Relaxed structures from a DFT study of interstitial H in amorphous InGaZnO4 of low density (4.75 g/cm³)

They can include metastable forms and reference structures, such as a clean host or a free molecule. Learned potentials proposed many of the starting structures, and made any amorphous part.

A periodic cell (Ga24HIn24O96Zn24, charge +1), relaxed in r2SCAN:
169
Lattice="13.9141 0 0 0 13.9141 0 0 0 13.9141" pbc="T T T"
O 11.971 2.198 0
O 3.487 5.761 0.18
O 6.217 12.275 0.244
O 11.027 8.88 0.286
Zn 4.727 1.563 0.447
Zn 2.263 9.755 0.417
In 7.374 7.186 0.526
O 6.767 1.433 0.579
In 5.177 4.691 0.643
O 3.99 13.688 0.615
O 6.875 9.149 0.653
In 13.245 8.449 0.803
In 11.132 10.986 0.762
O 0.254 5.513 0.883
O 1.388 8.185 1.04
O 8.991 11.358 0.975
Zn 9.331 4.802 1.22
O 13.139 10.517 1.189
Zn 2.041 6.381 1.321
O 11.275 4.371 1.374
Zn 5.23 9.495 1.432
Ga 5.165 12.843 1.72
O 8.956 6.588 1.772
O 11.145 0.475 2.02
O 4.905 3.064 1.979
O 5.925 6.378 2.007
Zn 10.331 7.914 1.958
Zn 12.7 5.534 2.117
O 2.188 10.841 2.138
Zn 6.762 2.358 2.252
In 11.668 2.479 2.287
O 8.027 3.99 2.434
O 12.206 7.467 2.365
O 4.16 8.595 2.745
O 4.965 11.158 2.695
Ga 9.109 11.019 2.785
In 0.274 11.232 2.821
O 10.892 11.655 2.85
O 2.79 5.608 3.035
Zn 7.476 5.829 3.123
O 9.505 9.265 3.097
Zn 3.697 3.901 3.161
O 13.551 13.119 3.329
Ga 11.666 13.214 3.341
O 5.756 13.567 3.316
O 13.409 2.49 3.392
Ga 3.381 10.154 3.361
In 4.749 6.912 3.797
O 10.234 2.643 3.885
O 12.568 5.281 4.02
O 7.142 2.023 4.114
Ga 8.53 3.284 4.085
O 7.924 11.598 4.05
Ga 6.112 11.879 4.052
Zn 12.574 7.21 4.36
O 5.806 5.217 4.486
O 8.25 6.906 4.505
Ga 1.767 5.889 4.616
O 0.67 7.36 4.63
O 13.881 10.277 4.621
O 3.857 2.855 4.743
In 13.712 0.861 4.753
Ga 13.284 3.814 4.768
In 5.342 1.299 4.858
O 11.725 0.113 4.989
In 9.421 8.466 4.99
O 2.827 9.775 5.033
O 1.103 4.304 5.226
Ga 1.158 9.018 5.237
O 3.339 6.233 5.541
O 8.41 4.291 5.593
O 11.363 8.072 5.564
O 5.433 11.133 5.582
In 10.794 1.823 5.724
O 5.667 7.669 5.782
O 4.272 13.729 5.789
O 1.427 1.168 5.861
O 12.652 2.619 6.01
Zn 2.152 2.876 6.045
In 4.566 4.467 6.018
Zn 8.369 11.529 6.005
In 7.246 6.151 6.098
O 8.194 9.581 6.301
Zn 13.839 11.437 6.274
O 1.586 12.223 6.606
O 9.123 1.621 6.839
In 5.992 9.471 6.753
Ga 5.28 12.609 6.808
O 7.073 12.841 6.846
Zn 2.558 13.868 6.81
O 5.836 1.986 6.863
Zn 3.942 7.403 6.936
O 9.778 12.508 6.875
In 7.574 3.091 7.018
Zn 11.947 8.997 7.084
O 1.112 9.211 7.082
O 12.333 10.893 7.171
O 3.373 3.494 7.433
O 6.132 4.857 7.368
In 2.741 10.698 7.365
O 4.08 9.169 7.681
O 8.455 6.808 7.764
In 8.554 13.859 7.872
Ga 4.482 2.213 8.169
Zn 8.488 8.719 8.195
O 4.282 11.964 8.198
In 10.753 11.483 8.338
O 3.491 0.716 8.481
O 10.262 9.364 8.474
O 4.019 6.582 8.654
O 6.826 9.653 8.703
O 8.421 3.714 8.766
O 12.834 8.542 8.841
Ga 0.636 9.135 8.862
Ga 8.522 5.539 9.09
O 1.549 10.727 9.325
In 5.282 5.194 9.374
O 7.557 0.714 9.568
O 5.436 2.997 9.572
Zn 3.54 8.032 9.735
O 9.29 12.539 9.687
Ga 11.472 9.147 9.906
In 4.228 13.322 9.902
Zn 7.48 2.582 9.978
O 1.557 8.054 10.019
Ga 5.912 10.404 10.075
O 7.057 5.856 10.208
O 6.049 12.253 10.246
O 11.579 10.962 10.267
O 9.706 5.372 10.502
O 4.114 9.848 10.503
Ga 7.66 13.075 10.534
Ga 2.44 10.739 10.918
O 4.253 4.711 11.177
Zn 11.236 6.083 11.246
O 11.1 7.979 11.225
O 4.597 1.06 11.332
Ga 5.097 3.021 11.531
In 10.161 11.814 11.541
O 3.258 12.309 11.499
O 7.051 3.173 11.751
O 3.929 7.569 11.79
Ga 1.181 8.004 11.818
O 6.343 9.796 11.81
In 8.11 5.263 11.946
H 3.868 0.947 11.957
O 1.522 6.125 12.075
O 8.159 12.517 12.197
Ga 3.369 5.857 12.28
Ga 4.661 9.159 12.257
O 1.749 9.719 12.322
O 9.313 10.069 12.271
O 12.298 5 12.422
O 13.479 7.667 12.733
Ga 10.033 8.453 12.659
O 8.834 7.12 12.867
Ga 13.866 5.833 13.045
Zn 4.269 12.232 13.166
O 11.33 12.441 13.158
O 9.113 0.886 13.263
Zn 8.044 2.46 13.262
O 4.515 3.061 13.26
O 9.431 4.001 13.29
In 7.579 10.698 13.345
Ga 11.3 3.821 13.453
O 6.771 5.43 13.509
O 4.135 10.18 13.734
Zn 7.621 13.676 13.805
In 10.964 0.413 13.866

A periodic cell (Ga24HIn24O96Zn24, charge +1), relaxed in HSE06:
169
Lattice="13.9141 0 0 0 13.9141 0 0 0 13.9141" pbc="T T T"
O 3.487 5.762 0.166
O 11.025 8.887 0.282
O 6.226 12.269 0.261
Zn 4.727 1.572 0.432
Zn 2.249 9.748 0.411
In 7.376 7.177 0.531
O 6.76 1.438 0.574
In 5.172 4.702 0.621
O 6.845 9.127 0.6
O 3.995 13.685 0.62
In 13.241 8.45 0.808
In 11.13 10.983 0.762
O 0.254 5.489 0.873
O 1.374 8.176 1.033
O 8.994 11.313 0.98
Zn 9.341 4.801 1.222
O 13.128 10.508 1.21
Zn 2.034 6.365 1.317
O 11.283 4.344 1.37
Zn 5.23 9.506 1.428
Ga 5.17 12.843 1.722
O 8.959 6.591 1.764
O 11.174 0.484 2.003
O 4.901 3.095 1.957
O 5.933 6.374 2.01
Zn 10.331 7.927 1.96
Zn 12.698 5.528 2.112
O 2.18 10.83 2.138
Zn 6.752 2.384 2.241
In 11.672 2.474 2.289
O 8.046 3.985 2.444
O 12.209 7.459 2.354
O 4.963 11.158 2.699
O 4.183 8.594 2.758
Ga 9.117 11.018 2.792
In 0.278 11.236 2.821
O 10.887 11.68 2.832
O 2.783 5.608 3.044
Zn 7.485 5.824 3.127
O 9.521 9.271 3.122
Zn 3.686 3.893 3.157
O 13.562 13.121 3.319
Ga 11.68 13.223 3.327
O 5.746 13.56 3.32
O 13.403 2.495 3.396
Ga 3.38 10.145 3.353
In 4.762 6.912 3.799
O 10.236 2.618 3.887
O 12.568 5.275 4.018
O 7.927 11.604 4.046
Ga 6.116 11.88 4.048
O 7.133 2.013 4.099
Ga 8.533 3.257 4.084
Zn 12.571 7.201 4.368
O 5.805 5.232 4.498
O 8.26 6.896 4.521
Ga 1.776 5.898 4.629
O 13.893 10.292 4.619
In 13.722 0.867 4.732
O 3.876 2.86 4.744
O 0.674 7.363 4.655
Ga 13.285 3.82 4.776
In 5.35 1.304 4.871
O 11.746 0.126 4.972
In 9.413 8.46 4.998
O 2.819 9.78 5.017
O 1.102 4.314 5.229
Ga 1.16 9.028 5.239
O 3.352 6.23 5.543
O 8.395 4.274 5.581
O 11.35 8.071 5.567
O 5.466 11.146 5.591
In 10.807 1.818 5.724
O 1.427 1.168 5.84
O 5.681 7.673 5.785
O 4.293 13.738 5.801
O 12.647 2.629 6.011
Zn 2.148 2.881 6.046
In 4.574 4.469 6.016
Zn 8.363 11.539 6.013
In 7.245 6.147 6.1
O 8.197 9.581 6.299
Zn 13.838 11.423 6.292
O 1.583 12.217 6.641
In 5.99 9.472 6.746
O 9.142 1.62 6.838
Ga 5.29 12.611 6.818
Zn 2.557 13.865 6.8
O 5.849 2.003 6.864
Zn 3.958 7.403 6.944
O 9.78 12.5 6.905
O 7.08 12.855 6.869
In 7.588 3.091 7.017
Zn 11.925 8.992 7.097
O 1.107 9.223 7.083
O 12.325 10.888 7.191
O 3.384 3.493 7.421
O 6.13 4.861 7.364
In 2.735 10.703 7.394
O 4.079 9.187 7.649
O 8.443 6.801 7.772
In 8.571 13.866 7.872
Ga 4.488 2.22 8.166
Zn 8.478 8.72 8.196
O 4.278 11.978 8.199
In 10.757 11.478 8.357
O 3.506 0.721 8.482
O 10.254 9.367 8.493
O 4.044 6.593 8.665
O 6.809 9.662 8.693
O 8.418 3.712 8.759
O 12.827 8.534 8.851
Ga 0.628 9.124 8.858
Ga 8.52 5.531 9.092
O 1.539 10.711 9.332
In 5.291 5.196 9.372
O 7.608 0.709 9.574
O 5.436 3.006 9.569
O 9.305 12.526 9.706
Zn 3.523 8.011 9.766
Ga 11.468 9.142 9.915
In 4.218 13.327 9.903
Zn 7.484 2.578 9.98
O 1.539 8.047 10.024
Ga 5.899 10.42 10.062
O 7.059 5.838 10.212
O 6.047 12.27 10.23
O 11.573 10.953 10.281
O 9.698 5.368 10.505
O 4.105 9.85 10.501
Ga 7.67 13.064 10.529
Ga 2.431 10.735 10.92
O 4.251 4.722 11.167
Zn 11.244 6.072 11.222
O 11.097 7.971 11.23
O 4.558 1.075 11.32
Ga 5.094 3.031 11.523
O 3.245 12.309 11.485
In 10.158 11.801 11.55
O 7.048 3.171 11.75
O 3.939 7.575 11.8
Ga 1.157 8.004 11.82
O 6.332 9.826 11.796
H 3.802 0.994 11.911
In 8.111 5.27 11.95
O 1.517 6.131 12.074
O 8.156 12.515 12.197
Ga 3.363 5.863 12.27
Ga 4.667 9.171 12.251
O 1.731 9.716 12.315
O 9.307 10.065 12.272
O 12.303 4.989 12.414
O 13.474 7.656 12.75
Ga 10.028 8.45 12.659
O 8.826 7.123 12.868
Ga 13.865 5.821 13.042
O 4.505 3.072 13.245
Zn 4.231 12.237 13.175
O 11.314 12.438 13.166
O 9.123 0.879 13.292
Zn 8.053 2.454 13.251
O 9.441 4.003 13.288
In 7.578 10.696 13.342
Ga 11.305 3.809 13.443
O 6.782 5.424 13.518
O 4.12 10.182 13.724
Zn 7.62 13.676 13.813
In 10.979 0.416 13.855
O 11.979 2.189 13.889

A periodic cell (Ga24HIn24O96Zn24, charge +1), relaxed in r2SCAN:
169
Lattice="13.9141 0 0 0 13.9141 0 0 0 13.9141" pbc="T T T"
O 12.031 2.228 0.048
O 6.3 9.051 0.116
O 11.032 8.812 0.248
Zn 4.781 1.406 0.284
O 3.583 5.829 0.282
Zn 2.279 9.835 0.323
O 6.78 1.575 0.473
In 7.318 7.238 0.513
O 6.603 12.322 0.531
O 4.048 13.576 0.589
In 11.093 10.934 0.681
In 13.25 8.463 0.788
O 0.308 5.591 0.928
O 1.417 8.22 0.866
O 8.985 10.92 1.013
O 13.103 10.519 1.161
Zn 9.369 4.843 1.325
O 11.297 4.387 1.44
Zn 2.099 6.496 1.462
O 4.806 3.113 1.607
O 8.963 6.661 1.707
Ga 5.2 12.622 1.656
Zn 5.405 9.056 1.795
O 11.18 0.485 2.046
Zn 10.381 7.929 1.971
Zn 6.655 2.593 2.117
O 2.15 10.899 2.097
Zn 12.761 5.533 2.165
In 11.625 2.486 2.366
O 6.255 7.299 2.381
O 12.255 7.472 2.372
O 7.978 4.136 2.486
O 5.027 10.932 2.676
O 3.844 8.467 2.754
Ga 9.137 10.909 2.839
In 0.236 11.22 2.801
O 10.85 11.675 2.773
Zn 4.033 4.055 3.081
O 2.832 5.643 3.076
Zn 7.55 6.04 3.168
O 9.589 9.184 3.222
Ga 3.309 10.144 3.295
O 5.628 13.412 3.299
O 13.376 2.474 3.44
O 13.514 13.074 3.397
Ga 11.634 13.193 3.363
O 7.018 2.019 3.925
O 10.128 2.629 3.912
In 4.693 6.965 3.931
O 12.528 5.256 4.048
O 7.921 11.521 4.046
Ga 6.107 11.775 4.037
Ga 8.409 3.261 4.076
O 5.602 5.087 4.16
Zn 12.618 7.189 4.376
O 3.896 2.813 4.595
Ga 1.813 5.829 4.648
O 0.717 7.303 4.565
O 13.861 10.195 4.567
O 8.493 6.706 4.679
In 13.669 0.843 4.803
In 5.313 1.206 4.773
Ga 13.257 3.801 4.814
O 11.674 0.107 5.004
O 2.805 9.801 5
In 9.51 8.399 5.102
O 1.08 4.277 5.241
Ga 1.166 8.96 5.192
O 8.228 4.149 5.645
O 3.364 6.153 5.636
O 11.454 8.014 5.635
O 5.479 11.05 5.596
O 1.439 1.126 5.835
In 10.719 1.801 5.751
O 5.745 7.485 5.828
O 4.312 13.696 5.829
Zn 2.21 2.826 5.87
In 4.677 4.348 5.942
O 12.584 2.602 6.036
Zn 8.374 11.463 6.003
Zn 13.865 11.414 6.165
In 7.381 6.086 6.252
O 8.187 9.495 6.307
O 1.605 12.176 6.497
In 6.004 9.348 6.737
O 5.748 2.045 6.816
O 9.822 12.339 6.839
Ga 5.344 12.544 6.801
O 7.124 12.832 6.838
Zn 2.567 13.804 6.784
O 9.1 1.492 6.92
O 1.15 9.054 7.033
In 7.564 2.93 7.143
Zn 3.922 7.245 7.091
Zn 12.009 8.944 7.154
O 12.506 10.817 7.238
O 3.353 3.487 7.327
In 2.741 10.613 7.253
O 6.129 4.825 7.412
O 4.09 9.077 7.618
O 8.538 6.813 7.887
In 8.668 13.662 8
Ga 4.384 2.204 8.13
O 4.198 11.925 8.079
Zn 8.557 8.783 8.234
In 10.973 11.532 8.359
O 3.439 0.706 8.509
O 10.343 9.384 8.461
O 8.594 3.755 8.713
O 6.807 9.502 8.688
Ga 0.671 9.079 8.811
O 4.079 6.588 8.873
O 12.878 8.452 8.917
Ga 8.608 5.547 9.192
O 1.557 10.681 9.199
In 5.32 5.129 9.446
O 7.778 0.8 9.614
O 9.853 12.83 9.577
O 5.166 2.997 9.66
Zn 3.668 8.147 9.85
O 6.168 12.27 9.77
In 4.223 13.217 9.794
Ga 11.503 9.133 9.937
O 1.628 8.07 10.029
Ga 5.924 10.453 9.956
Zn 8.232 2.566 10.09
O 7.094 5.733 10.286
O 11.644 10.889 10.377
O 4.15 9.966 10.455
O 9.746 5.279 10.628
Ga 2.429 10.714 10.811
Ga 7.113 13.459 10.804
O 10.957 7.932 11.176
O 5.503 0.433 11.278
Ga 5.58 2.274 11.333
Zn 11.287 6.085 11.31
O 3.024 12.418 11.298
H 3.678 4.227 11.426
In 10.114 11.937 11.423
O 4.229 5.021 11.481
O 7.294 3.033 11.692
O 6.415 10.125 11.703
Ga 1.016 8.14 11.76
O 4.164 7.838 11.933
In 8.144 5.296 12.053
O 1.532 6.305 12.135
O 8.108 12.654 12.102
O 1.608 9.824 12.238
O 9.345 10.174 12.274
O 12.359 5.011 12.477
Ga 3.328 6.353 12.48
Ga 4.949 9.381 12.532
Ga 9.982 8.511 12.63
O 4.489 2.669 12.747
O 13.361 7.692 12.686
O 8.682 7.242 12.822
Zn 3.736 12.408 13.046
Ga 13.892 5.915 13.103
O 11.251 12.44 13.146
In 7.59 10.797 13.316
O 9.224 0.909 13.422
Zn 8.221 2.507 13.361
O 9.486 4.068 13.362
Ga 11.363 3.849 13.524
O 6.771 5.354 13.649
O 3.981 10.547 13.607
In 11.109 0.406 13.892
In 4.995 4.367 13.856
Zn 7.721 13.761 13.908

A periodic cell (Ga24HIn24O96Zn24, charge +1), relaxed in HSE06:
169
Lattice="13.9141 0 0 0 13.9141 0 0 0 13.9141" pbc="T T T"
O 12.044 2.22 0
Zn 7.726 13.76 0.001
O 6.304 9.041 0.123
O 11.025 8.833 0.239
Zn 4.779 1.42 0.283
O 3.563 5.795 0.265
Zn 2.264 9.821 0.328
O 6.783 1.577 0.473
In 7.315 7.23 0.502
O 6.613 12.312 0.539
O 4.062 13.576 0.587
In 11.095 10.942 0.677
In 13.245 8.468 0.797
O 0.294 5.56 0.916
O 1.401 8.207 0.882
O 8.989 10.911 1.004
O 13.092 10.512 1.185
Zn 9.376 4.841 1.313
O 11.298 4.353 1.429
Zn 2.075 6.456 1.451
O 4.812 3.128 1.604
O 8.968 6.663 1.686
Ga 5.212 12.63 1.659
Zn 5.441 9.059 1.824
O 11.212 0.499 2.021
Zn 10.376 7.95 1.96
Zn 6.658 2.598 2.117
O 2.145 10.887 2.104
Zn 12.744 5.529 2.158
In 11.629 2.483 2.37
O 6.27 7.285 2.374
O 12.249 7.466 2.358
O 7.993 4.135 2.49
O 5.033 10.944 2.683
O 10.841 11.705 2.749
O 3.885 8.476 2.793
Ga 9.141 10.92 2.829
In 0.244 11.224 2.802
Zn 4.024 4.056 3.088
O 2.818 5.644 3.085
Zn 7.587 6.055 3.16
O 9.594 9.2 3.228
Ga 3.317 10.148 3.298
Ga 11.648 13.206 3.339
O 5.633 13.418 3.3
O 13.369 2.485 3.444
O 13.525 13.081 3.376
O 7.016 2.018 3.927
O 10.13 2.612 3.914
In 4.71 6.963 3.943
O 12.529 5.255 4.047
O 7.931 11.533 4.039
Ga 6.118 11.788 4.036
Ga 8.414 3.251 4.074
O 5.578 5.088 4.168
Zn 12.614 7.184 4.382
O 3.904 2.815 4.606
O 0.716 7.314 4.594
O 13.868 10.213 4.566
Ga 1.816 5.844 4.66
O 8.492 6.713 4.693
In 13.681 0.851 4.776
In 5.315 1.221 4.784
Ga 13.258 3.811 4.823
O 11.696 0.123 4.976
O 2.788 9.834 4.993
In 9.502 8.406 5.096
O 1.076 4.292 5.248
Ga 1.168 8.977 5.198
O 8.217 4.147 5.634
O 3.368 6.165 5.641
O 11.437 8.023 5.63
O 5.521 11.067 5.602
In 10.735 1.795 5.747
O 1.437 1.123 5.814
O 5.762 7.494 5.825
O 4.337 13.707 5.834
Zn 2.2 2.831 5.877
In 4.667 4.36 5.945
O 12.578 2.613 6.034
Zn 8.373 11.475 6.01
Zn 13.863 11.403 6.183
In 7.379 6.085 6.253
O 8.194 9.497 6.304
O 1.597 12.174 6.538
In 6.011 9.356 6.731
O 5.764 2.049 6.826
Ga 5.359 12.551 6.811
Zn 2.572 13.801 6.774
O 9.124 1.495 6.92
O 9.832 12.333 6.86
O 7.137 12.832 6.883
O 1.153 9.067 7.038
In 7.577 2.924 7.124
Zn 3.928 7.263 7.098
Zn 11.985 8.94 7.165
O 3.362 3.484 7.322
In 2.738 10.624 7.277
O 12.498 10.811 7.255
O 6.12 4.835 7.399
O 4.099 9.103 7.574
O 8.523 6.799 7.89
In 8.702 13.665 8.005
Ga 4.394 2.21 8.131
O 4.19 11.951 8.073
Zn 8.549 8.774 8.233
In 10.982 11.528 8.375
O 3.451 0.716 8.517
O 10.334 9.385 8.478
O 8.576 3.742 8.703
O 6.8 9.513 8.683
Ga 0.665 9.069 8.811
O 4.096 6.602 8.877
O 12.872 8.448 8.923
Ga 8.593 5.528 9.184
O 1.555 10.662 9.212
In 5.318 5.132 9.434
O 7.8 0.774 9.615
O 9.892 12.841 9.585
O 5.164 3.014 9.657
O 6.13 12.255 9.806
In 4.207 13.22 9.797
Zn 3.642 8.12 9.894
Ga 11.499 9.128 9.942
O 1.603 8.06 10.04
Ga 5.91 10.437 9.966
Zn 8.251 2.541 10.082
O 7.087 5.715 10.283
O 11.635 10.878 10.388
O 4.138 9.948 10.452
O 9.732 5.272 10.617
Ga 2.426 10.707 10.819
Ga 7.098 13.451 10.798
O 10.965 7.929 11.186
O 5.503 0.451 11.252
Ga 5.586 2.285 11.322
Zn 11.284 6.073 11.276
O 3.019 12.412 11.296
H 3.675 4.212 11.418
In 10.113 11.934 11.423
O 4.2 5.02 11.453
O 7.306 3.022 11.676
O 6.4 10.109 11.714
Ga 1.001 8.138 11.771
In 8.143 5.302 12.046
O 4.138 7.832 11.962
O 1.514 6.304 12.137
O 8.102 12.653 12.094
O 1.592 9.82 12.238
O 9.33 10.174 12.26
O 12.351 5.007 12.465
Ga 3.308 6.33 12.472
Ga 9.975 8.516 12.625
Ga 4.947 9.365 12.554
O 4.504 2.686 12.74
O 13.361 7.688 12.712
O 8.678 7.242 12.818
Ga 13.878 5.906 13.099
Zn 3.712 12.396 13.056
O 11.243 12.443 13.146
Zn 8.229 2.492 13.34
In 7.589 10.8 13.307
O 9.237 0.901 13.438
O 9.488 4.068 13.352
Ga 11.364 3.836 13.507
O 6.757 5.362 13.625
O 3.964 10.533 13.602
In 11.126 0.412 13.871
In 4.995 4.369 13.858

A periodic cell (Ga24HIn24O96Zn24, charge +1), relaxed in r2SCAN:
169
Lattice="13.9141 0 0 0 13.9141 0 0 0 13.9141" pbc="T T T"
O 12.085 2.237 0.058
O 6.315 9.014 0.11
Zn 7.885 13.679 0.053
O 3.587 5.79 0.225
O 11.021 8.825 0.253
Zn 2.263 9.779 0.349
O 6.825 1.498 0.423
In 7.333 7.211 0.548
O 6.626 12.334 0.534
O 4.057 13.477 0.507
In 11.1 10.942 0.692
In 13.237 8.452 0.78
O 0.315 5.554 0.92
O 1.393 8.197 0.902
O 8.986 10.996 0.997
O 13.104 10.514 1.164
Zn 9.331 4.808 1.289
H 4.221 2.583 1.392
O 11.28 4.381 1.436
Zn 2.128 6.454 1.391
Ga 5.198 12.602 1.646
O 4.834 3.286 1.65
O 8.971 6.624 1.741
Zn 5.398 9.055 1.78
O 11.181 0.484 2.04
Zn 6.712 2.491 2.036
Zn 10.37 7.917 1.972
O 2.148 10.915 2.094
Zn 12.758 5.528 2.15
In 11.606 2.492 2.374
O 6.258 7.311 2.407
O 12.242 7.465 2.364
O 7.942 4.098 2.461
O 5.038 10.933 2.674
O 3.847 8.492 2.761
Ga 9.124 10.931 2.83
In 0.232 11.227 2.8
O 10.851 11.67 2.789
O 2.826 5.714 3.085
Zn 4.067 4.216 3.183
Zn 7.535 6.013 3.184
O 9.533 9.19 3.187
Ga 3.304 10.164 3.296
O 5.589 13.422 3.285
O 13.362 2.484 3.439
O 13.505 13.081 3.402
Ga 11.626 13.198 3.367
O 6.99 1.998 3.874
O 10.096 2.617 3.913
O 12.507 5.263 4.038
In 4.701 7.034 3.975
O 7.918 11.559 4.045
Ga 6.101 11.796 4.035
Ga 8.373 3.248 4.067
O 5.606 5.14 4.207
Zn 12.593 7.194 4.371
O 3.898 2.857 4.576
O 0.687 7.32 4.59
O 13.85 10.215 4.57
Ga 1.802 5.866 4.655
O 8.462 6.715 4.691
In 13.649 0.857 4.806
In 5.291 1.233 4.767
Ga 13.244 3.815 4.809
O 11.656 0.119 5.004
O 2.794 9.818 5
In 9.472 8.418 5.081
O 1.07 4.299 5.219
Ga 1.151 8.979 5.195
O 8.175 4.151 5.623
O 11.421 8.047 5.607
O 5.464 11.087 5.594
O 3.356 6.174 5.653
O 1.435 1.14 5.815
In 10.695 1.809 5.759
Zn 2.199 2.846 5.833
O 4.299 13.735 5.846
O 5.738 7.522 5.857
O 12.565 2.614 6.029
In 4.674 4.374 6
Zn 8.364 11.496 6.012
Zn 13.852 11.433 6.165
In 7.366 6.106 6.277
O 8.169 9.528 6.301
O 1.594 12.194 6.505
In 5.988 9.392 6.749
O 5.729 2.094 6.783
O 9.806 12.382 6.849
Ga 5.325 12.571 6.809
Zn 2.546 13.823 6.784
O 9.068 1.518 6.929
O 7.106 12.841 6.883
O 1.138 9.074 7.034
Zn 3.924 7.253 7.123
Zn 11.97 8.969 7.135
In 7.541 2.976 7.167
O 12.48 10.841 7.223
O 3.317 3.476 7.315
In 2.722 10.625 7.262
O 6.123 4.865 7.459
O 4.079 9.097 7.616
O 8.559 6.844 7.88
In 8.652 13.692 8.026
Ga 4.371 2.214 8.113
O 4.187 11.939 8.088
Zn 8.537 8.811 8.23
In 10.961 11.56 8.361
O 3.44 0.717 8.536
O 10.321 9.417 8.461
O 8.618 3.782 8.713
O 6.803 9.582 8.692
Ga 0.635 9.092 8.805
O 4.066 6.602 8.901
O 12.845 8.463 8.887
Ga 8.644 5.58 9.192
O 1.509 10.706 9.188
O 7.736 0.819 9.642
O 5.247 2.999 9.579
In 5.306 5.179 9.59
O 9.848 12.86 9.59
In 4.16 13.206 9.819
Zn 3.636 8.163 9.861
Ga 11.488 9.148 9.928
O 6.095 12.32 9.869
O 1.602 8.109 10.03
Ga 5.881 10.482 9.97
Zn 8.178 2.603 10.075
O 7.152 5.791 10.286
O 4.111 9.997 10.429
O 11.637 10.905 10.371
O 9.785 5.305 10.627
Ga 2.376 10.695 10.797
Ga 7.093 13.502 10.86
O 10.973 7.952 11.184
Ga 5.5 2.418 11.292
Zn 11.327 6.104 11.315
O 2.956 12.408 11.311
O 5.521 0.51 11.442
In 10.114 11.945 11.427
O 4.527 5.014 11.583
O 7.265 3.08 11.689
O 6.371 10.111 11.711
Ga 1.066 8.119 11.788
O 4.008 7.874 11.935
In 8.171 5.314 12.054
O 1.552 6.275 12.103
O 8.111 12.653 12.112
O 1.587 9.835 12.257
O 9.33 10.175 12.262
Ga 3.379 6.218 12.354
O 12.379 5.001 12.471
Ga 9.984 8.52 12.63
Ga 4.94 9.31 12.55
O 13.39 7.666 12.694
O 4.516 2.559 12.825
O 8.696 7.249 12.851
Ga 0.014 5.883 13.089
Zn 3.616 12.233 13.065
O 11.272 12.436 13.143
Zn 8.255 2.464 13.281
O 9.512 4.033 13.332
In 7.576 10.776 13.306
O 9.298 0.896 13.426
Zn 5.127 0.874 13.524
Ga 11.386 3.845 13.521
In 5.035 4.394 13.629
O 6.882 5.286 13.735
O 3.99 10.448 13.673
In 11.2 0.409 13.879
